Relaxed structures: La4Co2Zn3

In La4Co2Zn3, a fraction x of the Zn atoms was replaced by Cd. Every composition used one cell of 9 atoms with 3 of these sites, and the atoms and the lattice relaxed.

La4Co2Zn3 (P2/m), relaxed in PBEsol (VASP):
{"group": "P2/m", "cell": {"a": 7.019, "b": 3.776, "c": 7.787, "beta": 106.43}, "sites": [["Co", "2n", 0.3373, 0.5, 0.8832], ["La", "2m", 0.0795, 0, 0.7163], ["La", "2m", 0.3912, 0, 0.1982], ["Zn", "1b", 0, 0.5, 0], ["Zn", "2n", 0.3124, 0.5, 0.5228]]}

La4Co2Zn2Cd (P2/m), relaxed in PBEsol (VASP):
{"group": "P2/m", "cell": {"a": 7.245, "b": 3.79, "c": 7.891, "beta": 107.88}, "sites": [["Cd", "1b", 0, 0.5, 0], ["Co", "2n", 0.3515, 0.5, 0.8798], ["La", "2m", 0.0934, 0, 0.7097], ["La", "2m", 0.3985, 0, 0.2039], ["Zn", "2n", 0.3111, 0.5, 0.5158]]}

La4Co2ZnCd2 (Pm), relaxed in PBEsol (VASP):
{"group": "Pm", "cell": {"a": 7.411, "b": 3.771, "c": 8.047, "beta": 108.92}, "sites": [["Cd", "1b", 0.0033, 0.5, 0.0087], ["Cd", "1b", 0.303, 0.5, 0.501], ["Co", "1b", 0.35, 0.5, 0.8825], ["Co", "1b", 0.6575, 0.5, 0.121], ["La", "1a", 0.0885, 0, 0.7179], ["La", "1a", 0.4021, 0, 0.1902], ["La", "1a", 0.6052, 0, 0.8047], ["La", "1a", 0.8996, 0, 0.2895], ["Zn", "1b", 0.6908, 0.5, 0.4845]]}
